Relaxed surfaces of Li3SbAs2O9 (P-3)

Miller indices refer to the conventional cell with roughly a = 4.9 Å, c = 14.1 Å. A slab's termination, or an adsorbate's site, needn't be the most stable one. Unless it was free, the lattice is the bulk crystal's, which may come from another functional.

A (0001) slab (4 As, 6 Li, 18 O and 2 Sb atoms), relaxed in r2SCAN+rVV10 with the first 10 atoms held:
30
Lattice="4.9447 0 0 -2.4724 4.2823 0 0 0 27.3761" pbc="T T F"
Li 0 2.855 11.735
O 3.246 0.188 12.646
O 1.012 1.377 12.646
O 3.159 2.717 12.646
Sb 0 0 13.601
As 2.472 1.427 13.814
O 1.593 0.173 14.787
O 3.998 1.293 14.787
O 1.826 2.816 14.787
Li 0 2.855 15.601
Li 2.472 1.427 7.407
O 0.659 1.498 7.943
O -1.505 2.962 7.943
O 0.845 4.104 7.943
As 0 2.855 8.949
Sb 0 0 9.059
O -0.675 1.546 10.072
O 1.471 2.925 10.072
O -0.796 4.094 10.072
Li 2.472 1.427 10.996
Li 0 0 16.642
O 0.904 1.615 17.442
O -1.526 2.691 17.442
O 0.621 4.258 17.442
As 2.472 1.427 18.428
As 0 2.855 18.507
O 1.859 0.011 19.48
O 4.005 1.604 19.48
O 1.553 2.667 19.48
Li 0 0 19.97

A (0001) slab (4 As, 6 Li, 18 O and 2 Sb atoms), relaxed in r2SCAN+rVV10:
30
Lattice="4.9447 0 0 -2.4724 4.2823 0 0 0 27.6773" pbc="T T F"
Li 0 2.855 7.473
O 3.274 0.18 8.027
O 0.991 1.357 8.027
O 3.152 2.745 8.027
Sb 0 0 9.028
As 2.472 1.427 9.13
O 1.617 0.174 10.156
O 3.985 1.313 10.156
O 1.815 2.795 10.156
Li 0 2.855 10.979
Li 0 0 12.066
O 0.897 1.625 12.818
O -1.514 2.693 12.818
O 0.616 4.247 12.818
As 2.472 1.427 13.759
As 0 2.855 13.918
O 1.856 0.035 14.859
O 3.986 1.59 14.859
O 1.575 2.657 14.859
Li 0 0 15.611
Li 2.472 1.427 16.698
O 0.658 1.487 17.521
O -1.513 2.969 17.521
O 0.855 4.108 17.521
As 0 2.855 18.548
Sb 0 0 18.649
O -0.68 1.537 19.65
O 1.481 2.925 19.65
O -0.801 4.102 19.65
Li 2.472 1.427 20.204

A (0001) slab (8 As, 12 Li, 36 O and 4 Sb atoms), relaxed in r2SCAN+rVV10 with the first 32 atoms held:
60
Lattice="4.9447 0 0 -2.4724 4.2823 0 0 0 41.5025" pbc="T T F"
Sb 0 0 13.601
As 2.472 1.427 13.814
O 1.593 0.173 14.787
O 3.998 1.293 14.787
O 1.826 2.816 14.787
Li 0 2.855 15.601
Li 0 0 16.632
O 0.896 1.625 17.41
O -1.513 2.693 17.41
O 0.617 4.246 17.41
As 2.472 1.427 18.353
As 0 2.855 18.514
O 1.856 0.036 19.458
O 3.985 1.589 19.458
O 1.576 2.657 19.458
Li 0 0 20.236
Li 2.472 1.427 21.266
O 0.647 1.466 22.08
O -1.526 2.989 22.08
O 0.879 4.109 22.08
As 0 2.855 23.054
Sb 0 0 23.267
O -0.686 1.565 24.221
O 1.46 2.905 24.221
O -0.774 4.094 24.221
Li 2.472 1.427 25.132
Li 0 2.855 25.862
O 3.246 0.188 26.773
O 1.012 1.377 26.773
O 3.159 2.717 26.773
Sb 0 0 27.727
As 2.472 1.427 27.94
Li 2.472 1.427 7.416
O 0.659 1.498 7.952
O -1.504 2.962 7.952
O 0.845 4.104 7.952
As 0 2.855 8.959
Sb 0 0 9.068
O -0.675 1.545 10.081
O 1.471 2.925 10.081
O -0.797 4.094 10.081
Li 2.472 1.427 10.999
Li 0 2.855 11.758
O 3.247 0.19 12.649
O 1.013 1.376 12.649
O 3.157 2.717 12.649
O 1.593 0.175 28.911
O 3.997 1.292 28.911
O 1.827 2.816 28.911
Li 0 2.855 29.71
Li 0 0 30.766
O 0.905 1.615 31.562
O -1.526 2.691 31.562
O 0.621 4.258 31.562
As 2.472 1.427 32.548
As 0 2.855 32.626
O 1.859 0.011 33.599
O 4.006 1.604 33.599
O 1.552 2.667 33.599
Li 0 0 34.09
